Relaxed structures: amorphous SiO2/HfO2 with an oxide layer of 75% Nd and 25% Nb

Each slab has the added oxide between SiO2 below and HfO2 above. Learned potentials melted, quenched and relaxed it. DFT then relaxed only its middle, for up to 12 steps.

A slab (Hf24Nb2Nd6O110Si24), relaxed in r2SCAN:
166
Lattice="10.5 0 0 0 10.5 0 0 0 30" pbc="T T F"
O 4.412 6.795 5.482
O 7.144 5.593 5.583
O 6.762 8.245 5.622
O 9.366 8.758 5.63
O 7.743 0.365 5.816
O 1.712 7.989 5.812
O 1.966 5.513 6.018
Si 6.051 6.814 5.997
O 9.973 4.476 6.065
Si 2.872 6.86 6.203
Si 7.913 9.271 6.211
O 7.751 3.126 6.361
Si 8.308 4.665 6.387
O 5.55 1.588 6.492
Si 0.274 8.526 6.45
Si 7.18 1.645 6.691
Si 0.908 4.649 6.924
O 0.64 10.018 6.941
O 3.124 0.401 7.043
O 1.903 3.441 7.447
Si 4.538 0.977 7.61
O 5.881 6.712 7.609
O 10.245 7.582 7.65
O 8.402 5.485 7.784
O 3.268 7.054 7.78
Si 1.796 0.036 7.912
O 7.734 9.245 7.86
O 4.245 4.676 7.985
O 7.498 1.3 8.269
O 0.429 5.288 8.357
Si 4.544 6.226 8.367
Si 9.655 6.299 8.435
Si 3.195 3.532 8.459
O 5.365 10.351 8.46
O 4.045 2.17 8.568
O 1.057 1.199 8.807
Si 6.973 10.341 8.818
O 2.264 9.379 8.958
O 2.682 4.03 9.897
O 4.675 6.508 9.956
O 9.271 6.546 9.961
Si 0.743 1.171 10.412
O 7.277 10.277 10.417
O 1.125 7.707 10.508
Si 2.082 8.997 10.49
O 9.459 8.999 10.537
O 9.652 1.027 10.797
Si 10.077 7.566 10.895
O 1.398 2.382 11.184
O 3.43 8.473 11.228
Si 8.728 10.25 11.195
O 1.498 10.369 11.162
Si 3.883 6.848 11.335
Si 2.007 4.132 11.38
O 0.433 4.607 11.703
O 2.699 5.806 11.655
O 9.926 7.221 12.432
O 4.75 6.927 12.697
O 2.76 3.661 12.757
O 8.544 9.969 12.801
O 4.223 0.81 12.933
Si 10.212 4.24 13.127
O 8.553 4.414 13.117
Nd 1.904 1.554 13.412
O 6.274 2.668 13.445
Nd 4.981 9.133 13.546
O 0.057 2.829 13.741
Si 0.223 7.053 13.836
O 0.528 10.19 13.89
Si 5.085 1.684 13.989
O 1.757 7.473 14.033
Nd 3.297 5.486 14.112
Si 9.508 9.748 14.148
O 0.159 5.458 14.155
Nb 7.309 3.923 14.429
O 5.808 5.074 14.573
O 9.786 8.138 14.712
O 5.846 0.532 14.847
O 4.051 2.603 14.865
O 3.586 9.201 15.283
O 6.133 8.232 15.427
O 8.923 10.445 15.442
O 2.155 0.959 15.857
O 7.665 2.779 15.918
O 2.085 4.038 15.914
O 7.936 5.276 15.949
Nd 1.395 9.126 15.932
Hf 6.238 6.391 16.098
O 4.18 6.557 16.085
O 0.823 6.541 16.474
Nd 7.166 0.452 16.629
Nb 3.045 2.337 16.609
Si 1.147 4.96 16.901
Hf 4.423 8.438 16.891
O 8.072 8.107 17.235
O 10.137 4.448 17.255
O 4.682 1.885 17.475
Hf 8.112 3.971 17.642
Hf 9.717 6.977 17.632
O 0.124 8.743 18.031
O 2.885 8.921 17.972
O 6.081 4.288 18.095
O 5.671 6.933 18.06
O 1.961 2.308 18.184
O 2.16 5.157 18.153
O 5.777 9.539 18.21
O 7.538 2.111 18.481
O 8.078 5.931 18.546
Hf 7.063 8.152 18.904
Hf 5.485 2.333 19.363
O 10.469 6.153 19.379
Hf 5.312 5.439 19.666
O 9.394 0.421 19.801
O 4.013 3.711 19.829
O 9.003 3.852 19.843
O 4.009 1.04 19.929
Hf 1.932 5.822 19.937
O 3.745 6.691 19.952
O 8.854 8.024 20.012
Hf 10.451 9.273 19.951
Hf 2.42 2.24 20.059
Nd 3.468 9.254 20.15
Hf 8.404 1.962 20.349
Hf 8.774 5.761 20.407
O 1.498 0.326 20.544
O 6.584 6.94 20.535
O 6.653 0.946 20.568
O 6.517 3.96 20.629
O 1.417 7.809 20.607
O 1.436 3.974 20.656
O 5.063 2.239 22.23
O 10.317 2.237 22.206
O 5.062 5.738 22.229
O 10.316 5.736 22.206
O 5.062 9.238 22.23
O 10.315 9.237 22.206
O 2.345 2.231 22.415
O 7.59 2.24 22.414
O 2.344 5.733 22.413
O 7.589 5.737 22.414
O 2.345 9.233 22.416
O 7.587 9.238 22.416
Hf 1.23 0.482 22.694
Hf 6.475 0.489 22.711
Hf 1.23 3.982 22.691
Hf 6.475 3.988 22.712
Hf 1.229 7.483 22.691
Hf 6.475 7.487 22.711
Hf 3.81 2.231 23.813
Hf 9.067 2.237 23.794
Hf 3.809 5.732 23.811
Hf 9.067 5.736 23.793
Hf 3.81 9.232 23.813
Hf 9.066 9.236 23.794
O 2.662 0.482 24.234
O 5.105 0.486 24.186
O 7.919 0.49 24.229
O 10.358 0.487 24.162
O 2.662 3.982 24.229
O 5.106 3.986 24.187
O 7.92 3.989 24.23
O 10.361 3.984 24.162
O 2.662 7.481 24.229
O 5.106 7.484 24.186
O 7.92 7.487 24.228
O 10.359 7.487 24.16

A slab (Hf24Nb2Nd6O110Si24), relaxed in r2SCAN:
166
Lattice="10.5 0 0 0 10.5 0 0 0 30" pbc="T T F"
O 4.008 6.889 5.499
O 0.987 2.714 5.637
O 1.86 5.415 5.626
O 1.375 8.033 5.683
O 0.278 0.039 5.83
O 5.607 4.732 5.87
O 6.736 7.254 5.884
O 9.162 8.438 6.037
Si 2.464 6.873 6.096
O 5.872 1.86 6.22
Si 5.41 6.345 6.194
Si 0.933 4.253 6.259
Si 0.179 8.973 6.336
O 9.908 4.815 6.364
Si 1.073 1.298 6.489
O 6.916 9.828 6.483
O 2.594 0.757 6.71
Si 6.163 3.413 6.687
O 7.766 3.491 6.705
Si 7.649 8.38 6.675
Si 6.219 0.589 7.217
Si 8.824 4.387 7.505
O 2.664 7.051 7.716
O 1.383 4.031 7.788
O 5.21 6.527 7.792
O 4.829 0.07 7.913
O 0.377 8.959 7.935
O 0.527 1.597 8.019
Si 3.307 0.58 8.165
O 5.564 3.476 8.188
O 8.032 5.595 8.185
O 7.292 1.156 8.33
O 7.77 8.082 8.285
Si 3.836 6.4 8.643
O 9.531 3.603 8.745
O 3.392 2.081 8.788
Si 0.557 3.048 8.767
O 3.46 4.846 8.766
Si 4.21 3.451 9.051
O 2.446 10.055 9.127
Si 7.983 6.812 9.206
Si 0.977 9.396 9.417
Si 7.174 1.396 9.986
O 9.351 6.847 9.983
O 1.43 3.063 10.082
O 4.119 6.923 10.141
O 0.218 0.077 10.235
O 6.772 6.82 10.239
O 1.041 8.034 10.389
O 6.031 0.309 10.488
O 6.91 2.902 10.608
O 4.482 3.401 10.662
O 8.417 0.835 10.87
Si 0.08 6.831 11.002
O 0.581 5.285 11.094
Si 5.424 6.742 11.092
Si 9.97 0.948 11.427
Si 0.873 3.707 11.448
Si 5.778 3.632 11.603
O 10.157 2.608 11.664
O 5.621 5.325 11.891
Nb 6.458 9.609 11.924
O 5.351 8.036 12.076
O 8.094 8.752 12.168
O 2.049 3.655 12.513
O 10.03 7.127 12.495
O 10.29 0.258 12.801
O 5.984 3.213 13.136
O 6.231 0.084 13.341
Si 8.816 7.8 13.32
Si 2.12 3.594 14.143
O 7.67 6.926 14.097
O 1.769 7.454 14.207
Nd 1.114 9.782 14.347
O 2.17 2.068 14.584
Nd 5.715 5.356 14.628
O 9.395 8.66 14.558
O 0.912 4.574 14.666
O 3.356 4.555 14.69
Nd 6.895 1.761 14.909
Nb 2.175 6.247 15.436
O 3.123 9.947 15.474
O 4.138 6.769 15.555
O 5.932 8.868 15.633
O 9.072 2.05 15.816
Hf 7.74 8.377 15.907
O 6.856 3.954 16.011
O 0.414 0.095 16.362
O 5.369 1.807 16.413
Nd 9.788 4.232 16.359
O 0.537 6.161 16.54
O 8.214 10.257 16.486
Hf 4.124 8.624 16.559
Si 9.463 0.769 16.725
Nd 3.007 1.5 16.657
O 7.47 6.846 17.08
O 2.363 7.517 17.08
O 1.111 3.057 17.202
Hf 6.031 3.151 17.892
O 3.458 9.874 18.207
O 9.673 1.079 18.32
O 4.997 4.952 18.315
O 5.157 7.964 18.292
O 4.118 2.588 18.435
O 9.976 8.141 18.405
Hf 0.954 6.644 18.513
O 10.17 4.878 18.576
Nd 1.085 9.856 18.57
Hf 6.361 6.377 18.676
O 7.465 4.555 18.797
O 7.144 1.957 19.009
O 2.191 5.098 19.022
O 1.917 1.352 19.164
Hf 1.086 3.276 19.166
O 2.1 7.986 19.66
Hf 3.992 8.495 19.873
O 7.668 9.842 19.904
Hf 8.557 1.078 20.02
Hf 3.719 1.552 20.108
Hf 3.868 4.687 20.075
Hf 8.895 4.994 20.109
O 7.689 6.762 20.134
Hf 8.957 8.389 20.129
O 9.914 3.095 20.458
O 4.822 6.569 20.474
O 10.254 6.565 20.529
O 10.207 10.067 20.548
O 5.082 3.131 20.632
O 2.511 3.206 20.626
O 4.662 10.241 20.592
O 3.74 1.371 22.22
O 8.99 1.374 22.209
O 3.74 4.87 22.22
O 8.993 4.876 22.206
O 3.736 8.378 22.221
O 8.99 8.385 22.206
O 1.021 1.375 22.412
O 6.268 1.372 22.414
O 1.022 4.872 22.408
O 6.268 4.875 22.406
O 1.019 8.376 22.413
O 6.266 8.375 22.407
Hf 5.154 3.123 22.7
Hf 10.407 3.123 22.691
Hf 5.153 6.624 22.701
Hf 10.409 6.624 22.689
Hf 5.151 10.124 22.703
Hf 10.405 10.127 22.694
Hf 2.491 1.372 23.806
Hf 7.745 1.373 23.797
Hf 2.49 4.87 23.804
Hf 7.744 4.875 23.791
Hf 2.489 8.373 23.807
Hf 7.743 8.375 23.792
O 1.343 3.124 24.227
O 3.788 3.119 24.176
O 6.598 3.127 24.222
O 9.038 3.126 24.162
O 1.346 6.621 24.222
O 3.788 6.622 24.176
O 6.599 6.626 24.22
O 9.041 6.627 24.159
O 1.344 10.125 24.227
O 3.787 10.123 24.182
O 6.597 10.122 24.225
O 9.039 10.127 24.169

A slab (Hf24Nb2Nd6O110Si24), relaxed in r2SCAN:
166
Lattice="10.5 0 0 0 10.5 0 0 0 30" pbc="T T F"
O 7.545 0.778 5.463
O 10.329 0.141 5.579
O 1.851 8.677 5.691
O 4.796 1.503 5.807
O 2.401 5.958 5.909
O 2.276 0.732 5.957
O 6.737 3.185 5.975
Si 8.825 0.057 6.192
Si 6.364 1.635 6.22
O 4.416 7.71 6.192
O 8.548 8.969 6.187
Si 2.773 7.508 6.345
Si 1.202 10.078 6.285
O 6.147 5.694 6.387
O 2.776 3.269 6.467
Si 3.366 1.736 6.574
O 0.393 4.509 6.923
Si 2.027 4.667 6.877
Si 6.69 4.343 7.088
O 9.346 6.672 7.128
Si 5.548 6.995 7.149
Si 8.456 7.984 7.453
O 8.212 4.478 7.63
O 8.913 0.657 7.724
Si 9.656 5.201 7.739
O 6.854 7.806 7.661
O 6.475 1.238 7.803
O 2.497 7.604 7.944
O 0.888 9.844 7.875
O 3.584 1.217 8.09
O 5.593 3.934 8.23
O 2.55 5.073 8.365
O 4.798 6.534 8.509
Si 7.773 1.135 8.786
O 9.142 8.653 8.757
Si 3.217 6.475 8.855
Si 0.05 9.358 9.177
O 10.115 5.268 9.286
Si 3.984 1.36 9.682
O 8.07 2.462 9.686
Si 5.45 3.961 9.848
O 7.644 0.008 9.995
O 10.244 0.175 10.064
O 5.202 2.35 10.079
O 0.692 8.327 10.251
O 2.819 6.641 10.385
O 2.666 1.937 10.484
O 4.119 4.627 10.506
O 6.697 4.678 10.519
O 4.421 10.498 10.527
Si 10.201 5.122 10.867
Si 8.939 10.486 11.015
O 1.228 4.814 11.208
Si 8.217 2.72 11.316
Si 2.816 5.221 11.323
O 9.25 3.967 11.487
O 9.694 6.523 11.551
Si 10.393 7.988 11.629
O 9.187 9.089 11.836
O 8.868 1.321 11.91
Si 2.649 2.253 12.074
Si 4.347 10.278 12.149
O 3.31 9.049 12.322
O 7.025 2.908 12.415
O 2.968 3.784 12.482
O 1.249 1.741 12.706
Nd 6.774 5.324 12.694
O 2.995 6.227 12.687
O 3.827 1.267 12.758
O 0.984 7.974 12.839
Si 2.588 7.804 13.05
O 5.59 10.039 13.194
O 5.704 7.272 13.445
O 5.221 4.221 14.117
O 9.893 0.158 14.185
Nd 5.89 2.083 14.202
O 8.464 5.443 14.175
Nb 0.264 1.736 14.322
O 9.331 2.903 14.307
Nd 3.246 4.972 14.632
O 3.086 7.752 14.585
Nb 5.642 8.508 14.733
O 1.853 3.045 15.066
Si 8.784 4.238 15.152
O 7.315 8.671 15.651
O 4.487 9.857 15.71
O 7.356 3.684 15.773
O 0.656 1.067 16.202
O 9.948 4.471 16.226
Nd 9.547 9.755 16.234
O 5.241 7.302 16.269
O 0.489 8.123 16.317
O 4.227 2.258 16.389
O 6.673 1.262 16.493
Hf 2.24 2.221 16.801
O 2.554 5.949 16.814
Nd 2.864 8.334 16.799
Hf 5.026 0.489 17.308
Nd 10.486 6.208 17.379
Hf 6.529 3.117 17.485
Hf 6.828 7.655 17.526
O 2.899 0.399 17.808
O 8.026 6.089 17.831
O 1.948 3.613 18.203
O 8.303 8.982 18.151
O 5.383 9.214 18.279
O 4.939 4.234 18.417
O 8.016 3.547 18.619
Hf 3.218 5.388 18.597
O 1.436 8.812 18.829
O 5.607 1.755 18.903
O 3.922 7.148 19.102
O 1.397 6.003 19.349
O 0.538 1.557 19.518
Hf 1.985 0.216 19.586
O 6.746 7.268 19.707
Hf 8.164 5.111 19.774
O 9.514 6.969 19.939
Hf 1.243 3.267 20.121
Hf 5.016 8.459 20.141
Hf 8.331 8.698 20.125
O 3.062 1.859 20.22
Hf 4.784 3.055 20.188
Hf 0.885 7.677 20.309
O 10.019 4.323 20.556
O 3.162 4.382 20.566
O 6.496 4.382 20.677
O 10.172 9.437 20.666
O 3.251 9.509 20.676
O 6.631 9.657 20.699
O 1.358 3.069 22.298
O 4.86 3.069 22.296
O 8.362 3.071 22.294
O 1.352 8.32 22.291
O 4.861 8.319 22.291
O 8.371 8.321 22.291
O 1.359 0.347 22.485
O 4.86 0.344 22.487
O 8.362 0.347 22.482
O 1.357 5.595 22.487
O 4.858 5.594 22.488
O 8.359 5.596 22.483
Hf 3.106 4.479 22.781
Hf 6.609 4.48 22.778
Hf 10.107 4.478 22.779
Hf 3.107 9.733 22.774
Hf 6.612 9.732 22.773
Hf 10.11 9.728 22.776
Hf 1.359 1.813 23.88
Hf 4.86 1.816 23.878
Hf 8.362 1.814 23.876
Hf 1.356 7.067 23.875
Hf 4.859 7.066 23.874
Hf 8.361 7.066 23.874
O 6.611 3.108 24.249
O 3.105 8.359 24.242
O 6.612 8.359 24.242
O 3.109 0.667 24.302
O 6.611 0.667 24.301
O 10.109 0.663 24.303
O 3.109 3.109 24.253
O 10.105 3.106 24.252
O 3.108 5.92 24.303
O 6.609 5.918 24.301
O 10.106 5.915 24.303
O 10.11 8.358 24.254

A slab (Hf24Nb2Nd6O110Si24), relaxed in r2SCAN:
166
Lattice="10.5 0 0 0 10.5 0 0 0 30" pbc="T T F"
O 3.939 5.173 5.504
O 6.318 6.711 5.481
O 1.421 1.264 5.735
O 8.316 8.392 5.66
O 9.181 1.003 5.801
O 1.202 4.577 5.799
O 3.978 0.631 5.936
O 0.269 9.429 5.936
O 8.992 4.563 5.998
O 10.44 6.802 6.007
O 5.67 9.144 5.968
O 6.534 1.057 6.16
Si 5.37 5.598 6.173
Si 6.825 8.054 6.242
Si 0.126 0.5 6.319
O 6.305 4.277 6.329
Si 2.709 4.539 6.392
Si 9.786 8.22 6.366
Si 10.389 5.257 6.48
Si 5.329 0.082 6.61
Si 2.78 1.459 6.604
O 3.137 3.019 6.689
Si 7.97 1.132 6.883
Si 7.769 4.099 6.987
O 8.038 2.604 7.518
O 4.993 6.322 7.573
O 2.613 5.385 7.776
O 0.086 0.824 7.931
O 7.034 8.044 7.871
O 9.595 8.329 7.981
O 8.042 10.459 7.994
O 2.591 0.856 8.105
O 10.423 5.112 8.115
O 5.168 0.045 8.233
O 7.86 4.992 8.337
Si 3.793 6.082 8.617
Si 8.206 8.943 8.56
Si 1.27 0.757 9.032
Si 9.235 4.966 9.207
O 3.155 7.485 9.176
O 1.429 9.661 9.508
Si 4.838 0.42 9.839
O 4.413 5.178 9.764
O 4 1.826 10.032
Si 2.63 8.736 10.095
O 8.031 8.705 10.135
O 8.876 6.22 10.184
O 9.972 3.969 10.266
O 1.322 1.606 10.356
O 3.921 9.69 10.379
O 6.244 6.819 10.817
Si 7.812 7.234 10.823
O 6.098 0.612 10.883
O 2.225 3.783 10.873
Si 2.743 2.226 10.979
Si 5.083 5.688 11.142
Si 0.707 4.157 11.315
O 2.05 8.082 11.482
O 0.976 5.685 11.847
O 8.135 2.033 11.887
O 5.731 4.468 11.883
O 3.807 6.258 12.006
Si 6.922 0.967 12.273
Si 2.263 6.678 12.255
O 8.326 7.433 12.371
O 2.958 1.825 12.492
O 0.205 3.165 12.547
O 7.633 10.063 12.757
Si 9.143 2.688 13.016
Si 7.719 8.587 13.374
O 8.507 4.114 13.518
O 6.156 1.61 13.583
O 6.21 8.071 13.722
Nd 6.194 3.942 13.919
O 2.047 6.74 13.863
O 9.308 1.594 14.156
Nd 2.109 2.545 14.4
Nd 9.471 5.996 14.603
O 8.702 8.467 14.658
O 3.488 4.463 14.844
O 6.997 6.007 15.239
O 0.911 4.459 15.298
Nb 2.511 5.884 15.555
Nb 5.822 7.732 15.565
O 4.03 7.225 15.654
Nd 9.241 0.067 15.822
O 3.287 0.966 15.797
O 0.54 1.675 16.014
O 0.783 6.814 16.102
O 6.124 9.454 16.075
Nd 5.569 1.21 16.335
O 6.15 3.47 16.255
O 8.888 4.571 16.416
O 0.762 9.711 16.833
Hf 0.08 3.593 16.97
Hf 7.022 5.014 17.094
Hf 1.942 0.845 17.219
O 7.834 1.157 17.279
O 2.095 2.977 17.344
O 6.188 6.982 17.389
O 3.046 5.625 17.585
Hf 0.273 7.974 17.641
O 8.9 8.374 17.803
O 4.286 1.915 18.327
O 0.27 5.109 18.327
O 10.132 2.112 18.433
O 3.707 8.678 18.36
O 5.231 4.767 18.529
Hf 4.471 6.863 18.606
Hf 3.287 3.75 18.716
O 7.95 4.947 19.021
Hf 8.227 1.519 19.221
O 1.753 0.357 19.279
O 1.057 8.002 19.394
O 6.657 0.173 19.543
Nd 7.656 8.463 19.729
O 6.817 2.762 19.921
O 1.804 3.323 20.014
Hf 9.788 5.122 19.972
O 6.1 6.752 19.968
Hf 2.675 8.89 20.028
Hf 5.19 1.432 20.079
Hf 0.631 1.76 20.181
Hf 6.222 4.741 20.265
O 9.323 0.276 20.389
O 3.563 7.052 20.431
O 4.412 3.449 20.547
O 9.427 3.222 20.591
O 9.137 6.882 20.589
O 3.968 10.432 20.631
O 0.135 1.652 22.189
O 5.385 1.653 22.192
O 0.136 5.162 22.187
O 5.386 5.158 22.191
O 0.137 8.66 22.189
O 5.386 8.659 22.191
O 2.858 1.663 22.385
O 8.107 1.664 22.385
O 2.858 5.162 22.386
O 8.107 5.162 22.384
O 2.858 8.661 22.384
O 8.109 8.661 22.384
Hf 3.972 3.413 22.678
Hf 9.221 3.414 22.674
Hf 3.973 6.913 22.675
Hf 9.224 6.912 22.672
Hf 3.974 10.412 22.674
Hf 9.224 10.412 22.672
Hf 1.387 1.659 23.774
Hf 6.638 1.66 23.776
Hf 1.387 5.161 23.773
Hf 6.638 5.161 23.776
Hf 1.387 8.661 23.773
Hf 6.639 8.66 23.775
O 0.095 3.413 24.143
O 5.345 3.411 24.149
O 0.094 6.913 24.145
O 5.345 6.915 24.147
O 0.094 10.412 24.145
O 5.345 10.412 24.147
O 2.535 3.411 24.201
O 7.786 3.413 24.201
O 2.535 6.911 24.199
O 7.787 6.91 24.2
O 2.535 10.411 24.198
O 7.786 10.411 24.198

A slab (Hf24Nb2Nd6O110Si24), relaxed in r2SCAN:
166
Lattice="10.5 0 0 0 10.5 0 0 0 30" pbc="T T F"
O 1.486 5.811 5.328
O 1.448 0.438 5.621
O 2.027 2.975 5.584
O 0.643 8.482 5.684
O 9.312 0.175 6.002
O 3.98 1.221 5.999
Si 1.259 4.335 6.041
O 10.128 4.132 6.081
O 6.756 0.891 6.165
Si 1.515 7.2 6.237
O 5.111 9.277 6.245
Si 0.287 9.986 6.244
Si 2.407 1.551 6.317
O 3.102 7.544 6.451
Si 5.26 0.381 6.57
Si 8.188 0.898 6.977
Si 4.492 8.036 7.129
O 8.543 2.497 7.303
Si 9.067 4.085 7.336
O 7.865 5.227 7.257
O 5.612 6.841 7.324
O 1.867 4.511 7.544
O 0.76 6.857 7.643
O 2.063 1.444 7.948
O 0.387 9.993 7.867
Si 6.961 6.324 8.123
O 5.217 0.581 8.17
O 8.077 10.421 8.322
Si 0.943 5.465 8.464
O 10.018 4.666 8.587
O 7.754 7.709 8.556
O 4.125 8.691 8.585
Si 0.948 0.635 8.868
Si 7.756 9.161 9.243
Si 4.861 9.972 9.278
O 6.704 5.703 9.599
O 0.125 1.698 9.739
O 6.298 9.489 9.922
O 1.64 10.067 9.875
O 1.456 5.751 9.98
O 8.977 9.178 10.293
O 4.073 10.43 10.672
Si 0.61 2.104 11.244
Si 7.279 5.789 11.15
O 4.554 7.49 11.165
Si 2.51 10.396 11.16
O 0.935 3.649 11.351
O 8.443 4.786 11.448
Si 1.752 5.082 11.453
O 3.371 5.002 11.578
O 7.777 7.336 11.625
O 1.985 1.341 11.676
Si 8.857 8.545 11.776
Si 4.489 6.132 11.982
O 5.975 5.418 12.069
O 9.875 1.736 12.224
O 10.34 8.168 12.307
O 2.286 9.313 12.338
O 8.397 9.888 12.654
O 1.161 5.604 12.86
Nd 5.024 8.886 12.926
Si 9.345 0.572 13.256
Si 0.957 8.88 13.262
Nd 9.563 4.449 13.367
O 4.272 6.644 13.524
O 0.249 10.345 13.74
O 6.672 8.197 14.276
O 8.596 1.453 14.352
O 1.415 8.109 14.549
O 8.378 5.807 14.589
O 4.006 9.686 14.794
Nd 2.478 5.846 15.009
O 6.383 2.55 15.131
Nd 6.121 5.917 15.149
O 10.062 3.748 15.531
O 4.301 4.404 15.494
O 9.175 8.693 15.473
Si 7.559 8.825 15.493
Si 7.477 1.48 15.673
O 7.123 10.38 15.663
O 4.188 7.109 16.094
Nd 0.308 9.975 16.249
Nb 3.887 8.876 16.436
O 3.575 1.788 16.48
Nb 4.925 2.903 16.546
Nd 9.224 6.066 16.71
O 8.614 1.899 16.796
Si 9.972 2.848 16.844
O 1.206 5.486 16.819
O 7.215 7.852 16.754
O 0.663 1.741 17.049
O 7.056 5.059 17.07
O 2.062 8.771 17.08
O 6.161 1.598 17.427
O 5.225 9.245 17.596
O 9.991 3.814 18.193
O 4.899 3.878 18.395
O 0.189 7.03 18.687
Hf 6.871 8.478 18.728
O 0.332 10.097 18.656
O 8.155 10.198 18.708
Hf 1.386 5.193 18.78
O 8.137 6.699 18.831
Hf 1.567 1.449 18.921
O 2.3 3.342 18.903
O 2.751 6.74 18.905
O 2.86 10.37 18.901
Hf 6.652 5.071 19.056
Hf 6.843 1.262 19.206
O 7.583 3.213 19.218
Hf 1.622 8.51 19.174
O 5.618 7.003 19.263
O 5.899 9.889 19.923
O 0.005 1.677 20.122
Hf 3.944 3.4 20.25
O 5.188 1.759 20.254
Hf 9.252 3.385 20.304
Hf 9.461 10.223 20.305
O 0.041 5.03 20.352
Hf 4.072 6.599 20.437
Hf 9.439 6.831 20.378
Hf 4.117 10.482 20.442
O 5.251 4.923 20.639
O 8.115 8.522 20.736
O 0.219 8.577 20.7
O 2.732 1.594 20.817
O 2.724 5.058 20.815
O 8.057 5.123 20.84
O 3.094 8.545 20.772
O 8.146 1.41 20.86
O 3.989 3.307 22.49
O 9.234 3.312 22.484
O 3.989 6.8 22.495
O 9.236 6.809 22.485
O 3.985 10.305 22.492
O 9.232 10.314 22.48
O 1.459 3.299 22.678
O 6.707 3.317 22.689
O 1.463 6.799 22.683
O 6.707 6.812 22.687
O 1.458 10.3 22.676
O 6.704 10.315 22.684
Hf 2.575 1.552 22.969
Hf 7.82 1.564 22.969
Hf 2.577 5.048 22.973
Hf 7.822 5.063 22.973
Hf 2.575 8.551 22.974
Hf 7.82 8.564 22.967
Hf 5.236 3.31 24.08
Hf 10.486 3.3 24.067
Hf 5.238 6.807 24.082
Hf 10.487 6.801 24.069
Hf 5.236 10.31 24.078
Hf 10.485 10.302 24.064
O 3.942 1.559 24.447
O 9.193 1.56 24.44
O 9.19 5.058 24.446
O 9.189 8.564 24.438
O 1.134 1.549 24.491
O 6.385 1.561 24.5
O 1.131 5.047 24.492
O 3.939 5.051 24.455
O 6.384 5.064 24.506
O 1.13 8.55 24.491
O 3.939 8.557 24.453
O 6.382 8.561 24.497
